Relaxed crystal structures

Y2Ga3Al3(BO3)8 (P1), relaxed in r2SCAN:
{"group": "P1", "cell": {"a": 5.924, "b": 5.945, "c": 11.177, "alpha": 98.12, "beta": 97.99, "gamma": 104.19}, "sites": [["Y", "1a", -0.0018, -0.0009, -0.0008], ["Y", "1a", 0.4986, 0.4968, 0.499], ["Ga", "1a", 0.2219, 0.6699, 0.2254], ["Ga", "1a", 0.4483, 0.5519, 0.999], ["Ga", "1a", 0.7234, 0.1708, 0.7224], ["Al", "1a", 0.331, 0.7772, 0.7759], ["Al", "1a", 0.8307, 0.2752, 0.279], ["Al", "1a", 0.945, 0.0551, 0.499], ["B", "1a", 0.0268, 0.5854, 0.5277], ["B", "1a", 0.2493, 0.2497, 0.7476], ["B", "1a", 0.3038, 0.1929, 0.2505], ["B", "1a", 0.4159, 0.9731, 0.4731], ["B", "1a", 0.5288, 0.0815, 0.0286], ["B", "1a", 0.7516, 0.7514, 0.2531], ["B", "1a", 0.8069, 0.6966, 0.749], ["B", "1a", 0.9194, 0.4714, 0.9723], ["O", "1a", 0.0312, 0.1753, 0.6714], ["O", "1a", 0.0337, 0.7864, 0.8125], ["O", "1a", 0.1376, 0.5428, 0.0464], ["O", "1a", 0.1545, 0.3371, 0.255], ["O", "1a", 0.2095, 0.9697, 0.1833], ["O", "1a", 0.236, 0.6398, 0.6095], ["O", "1a", 0.2651, 0.1124, 0.4858], ["O", "1a", 0.3221, 0.473, 0.8188], ["O", "1a", 0.3631, 0.7601, 0.3957], ["O", "1a", 0.3827, 0.2263, 0.0154], ["O", "1a", 0.393, 0.0991, 0.7517], ["O", "1a", 0.4578, 0.8652, 0.9511], ["O", "1a", 0.5315, 0.2806, 0.3132], ["O", "1a", 0.5324, 0.68, 0.1783], ["O", "1a", 0.6401, 0.0506, 0.5421], ["O", "1a", 0.6552, 0.8387, 0.7507], ["O", "1a", 0.7146, 0.4725, 0.6826], ["O", "1a", 0.7365, 0.1366, 0.1113], ["O", "1a", 0.7748, 0.6169, 0.9838], ["O", "1a", 0.8271, 0.9737, 0.3256], ["O", "1a", 0.8654, 0.2605, 0.8935], ["O", "1a", 0.8858, 0.7353, 0.5132], ["O", "1a", 0.8919, 0.5972, 0.2538], ["O", "1a", 0.9523, 0.3633, 0.4546]]}

YGa3(BO3)4 (R32), relaxed in r2SCAN:
{"group": "R32", "cell": {"a": 9.45, "c": 7.433}, "sites": [["Y", "3a", 0, 0, 0], ["Ga", "9d", 0.5511, 0, 0], ["B", "3b", 0, 0, 0.5], ["B", "9e", 0.4465, 0, 0.5], ["O", "9e", 0.5919, 0, 0.5], ["O", "9e", 0.8543, 0, 0.5], ["O", "18f", 0.0272, 0.2123, 0.1832]]}

BaGa(BO3)F2 (P63/m), relaxed in r2SCAN:
{"group": "P6_3/m", "cell": {"a": 4.894, "c": 9.579}, "sites": [["Ba", "2b", 0, 0, 0], ["Ga", "2c", "1/3", "2/3", 0.25], ["B", "2d", "2/3", "1/3", 0.25], ["O", "6h", 0.3753, 0.0652, 0.25], ["F", "4f", "1/3", "2/3", 0.0457]]}

Ag2GaBSe4 (I-4), relaxed in r2SCAN:
{"group": "I-4", "cell": {"a": 5.883, "c": 10.154}, "sites": [["Ag", "2a", 0, 0, 0], ["Ag", "2c", 0, 0.5, 0.25], ["Ga", "2b", 0, 0, 0.5], ["B", "2d", 0, 0.5, 0.75], ["Se", "8g", 0.1935, 0.2786, 0.6366]]}
